Relaxed structures: Fm-3m Al(111) on Fm-3m K2S(111)

13 cells of Al(111) on 4 of K2S(111), with [13-4] along [10-1]; the film is strained by +2.7% and +2.7% in the plane and −2.0% along its normal. The learned potential PET-MAD placed the film on the substrate, for up to three pairs of terminations. DFT then relaxed up to 6 Å on each side of the interface, with the rest of the substrate held and the rest of the film rigid, and the same atoms of each slab alone.

The interface (Al78K40S20), relaxed in r2SCAN+rVV10:
138
Lattice="10.4163 0 0 -5.2082 9.0208 0 0 0 48" pbc="T T F"
K 2.608 1.509 7.055
K 7.816 1.509 7.055
K 0.003 6.019 7.055
K 5.212 6.019 7.055
S 0.006 3.012 8.106
S 5.214 3.012 8.106
S -2.598 7.523 8.106
S 2.61 7.523 8.106
K 0.011 0.009 9.187
K 5.219 0.009 9.187
K -2.593 4.52 9.187
K 2.615 4.52 9.187
K -0.004 3.005 11.307
K 5.204 3.005 11.307
K -2.608 7.516 11.307
K 2.6 7.516 11.307
S 0 0 12.349
S 5.208 0 12.349
S -2.604 4.51 12.349
S 2.604 4.51 12.349
K 2.604 1.503 13.412
K 7.812 1.503 13.412
K 0 6.014 13.412
K 5.208 6.014 13.412
K 0 0 15.538
K 5.208 0 15.538
K -2.604 4.51 15.538
K 2.604 4.51 15.538
S 2.604 1.503 16.602
S 7.812 1.503 16.602
S 0 6.014 16.602
S 5.208 6.014 16.602
K 0 3.007 17.665
K 5.208 3.007 17.665
K -2.604 7.517 17.665
K 2.604 7.517 17.665
K 2.604 1.503 19.791
K 7.812 1.503 19.791
K 0 6.014 19.791
K 5.208 6.014 19.791
S 0 3.007 20.854
S 5.208 3.007 20.854
S -2.604 7.517 20.854
S 2.604 7.517 20.854
K -0.001 0.001 21.934
K -2.603 4.51 21.926
K 2.606 4.511 21.933
K 0.001 9.019 21.932
K 0.005 2.999 24.073
K 5.215 2.995 24.069
K -2.601 7.507 24.071
K 2.61 7.506 24.079
S 2.617 4.498 25.142
S 7.817 4.501 25.123
S -5.205 9.019 25.147
S 0.001 9.004 25.139
K 2.612 1.494 26.21
K 7.808 1.498 26.21
K 0.001 5.996 26.21
K 5.22 6.007 26.212
Al -0.219 0.733 29.529
Al 3.385 4.207 29.535
Al -0.617 8.371 29.538
Al 7.387 0.036 29.621
Al 5.39 2.121 29.58
Al 8.204 2.825 29.623
Al 0.583 3.515 29.58
Al 6.194 4.888 29.613
Al -1.433 5.594 29.61
Al 1.39 6.284 29.627
Al 4.187 6.988 29.628
Al -3.427 7.674 29.585
Al 2.585 1.427 29.678
Al 1.372 0.264 31.904
Al 4.203 0.956 31.905
Al 6.994 1.661 31.905
Al -0.608 2.343 31.893
Al 2.188 3.06 31.903
Al 4.983 3.736 31.892
Al 7.796 4.435 31.911
Al 0.181 5.125 31.905
Al 2.994 5.815 31.902
Al 5.796 6.512 31.907
Al -1.816 7.217 31.892
Al 0.978 7.902 31.902
Al 3.793 8.604 31.902
Al 5.79 0.513 34.138
Al 8.594 1.207 34.138
Al 0.982 1.9 34.138
Al 3.787 2.594 34.138
Al 6.591 3.288 34.138
Al -1.021 3.982 34.138
Al 1.783 4.676 34.138
Al 4.588 5.37 34.138
Al -3.024 6.064 34.138
Al -0.22 6.758 34.138
Al 2.585 7.452 34.138
Al 5.389 8.146 34.138
Al -2.223 8.84 34.138
Al 7.392 0.05 36.389
Al -0.22 0.744 36.389
Al 2.585 1.438 36.389
Al 5.389 2.132 36.389
Al 8.193 2.826 36.389
Al 0.581 3.52 36.389
Al 3.386 4.213 36.389
Al 6.19 4.907 36.389
Al -1.422 5.601 36.389
Al 1.383 6.295 36.389
Al 4.187 6.989 36.389
Al -3.425 7.683 36.389
Al -0.62 8.377 36.389
Al 1.386 0.278 38.636
Al 4.19 0.972 38.636
Al 6.994 1.666 38.636
Al -0.618 2.36 38.636
Al 2.187 3.054 38.636
Al 4.991 3.748 38.636
Al 7.796 4.442 38.636
Al 0.184 5.136 38.636
Al 2.988 5.829 38.636
Al 5.792 6.523 38.636
Al -1.82 7.217 38.636
Al 0.985 7.911 38.636
Al 3.789 8.605 38.636
Al 5.79 0.504 40.917
Al 8.594 1.198 40.917
Al 0.982 1.891 40.917
Al 3.786 2.585 40.917
Al 6.591 3.279 40.917
Al -1.021 3.973 40.917
Al 1.783 4.667 40.917
Al 4.588 5.361 40.917
Al -3.024 6.055 40.917
Al -0.22 6.749 40.917
Al 2.585 7.443 40.917
Al 5.389 8.137 40.917
Al -2.223 8.831 40.917

The strained slab of Fm-3m Al(111) alone (Al78), relaxed in r2SCAN+rVV10:
78
Lattice="10.4163 0 0 -5.2082 9.0208 0 0 0 25.6" pbc="T T F"
Al 7.392 0.034 7.138
Al -0.22 0.728 7.138
Al 2.584 1.422 7.138
Al 5.389 2.116 7.138
Al 8.193 2.81 7.138
Al 0.581 3.503 7.138
Al 3.386 4.197 7.138
Al 6.19 4.891 7.138
Al -1.422 5.585 7.138
Al 1.382 6.279 7.138
Al 4.187 6.973 7.138
Al -3.425 7.667 7.138
Al -0.621 8.361 7.138
Al 1.386 0.262 9.439
Al 4.19 0.956 9.439
Al 6.994 1.65 9.439
Al -0.618 2.344 9.439
Al 2.187 3.038 9.439
Al 4.991 3.732 9.439
Al 7.796 4.426 9.439
Al 0.184 5.12 9.439
Al 2.988 5.814 9.439
Al 5.793 6.508 9.439
Al -1.819 7.201 9.439
Al 0.985 7.895 9.439
Al 3.789 8.589 9.439
Al 5.79 0.502 11.675
Al 8.594 1.196 11.675
Al 0.982 1.889 11.675
Al 3.787 2.583 11.675
Al 6.591 3.277 11.675
Al -1.021 3.971 11.675
Al 1.784 4.665 11.675
Al 4.588 5.359 11.675
Al -3.024 6.053 11.675
Al -0.22 6.747 11.675
Al 2.585 7.441 11.675
Al 5.389 8.135 11.675
Al -2.223 8.829 11.675
Al 7.392 0.039 13.926
Al -0.22 0.733 13.926
Al 2.585 1.427 13.926
Al 5.389 2.121 13.926
Al 8.194 2.815 13.926
Al 0.582 3.509 13.926
Al 3.386 4.202 13.926
Al 6.191 4.896 13.926
Al -1.421 5.59 13.926
Al 1.383 6.284 13.926
Al 4.187 6.978 13.926
Al -3.425 7.672 13.926
Al -0.62 8.366 13.926
Al 1.386 0.267 16.173
Al 4.19 0.961 16.173
Al 6.995 1.655 16.173
Al -0.617 2.349 16.173
Al 2.187 3.043 16.173
Al 4.991 3.737 16.173
Al 7.796 4.431 16.173
Al 0.184 5.124 16.173
Al 2.988 5.818 16.173
Al 5.793 6.512 16.173
Al -1.819 7.206 16.173
Al 0.985 7.9 16.173
Al 3.79 8.594 16.173
Al 5.79 0.493 18.454
Al 8.594 1.187 18.454
Al 0.982 1.88 18.454
Al 3.787 2.574 18.454
Al 6.591 3.268 18.454
Al -1.021 3.962 18.454
Al 1.784 4.656 18.454
Al 4.588 5.35 18.454
Al -3.024 6.044 18.454
Al -0.219 6.738 18.454
Al 2.585 7.432 18.454
Al 5.389 8.126 18.454
Al -2.223 8.819 18.454
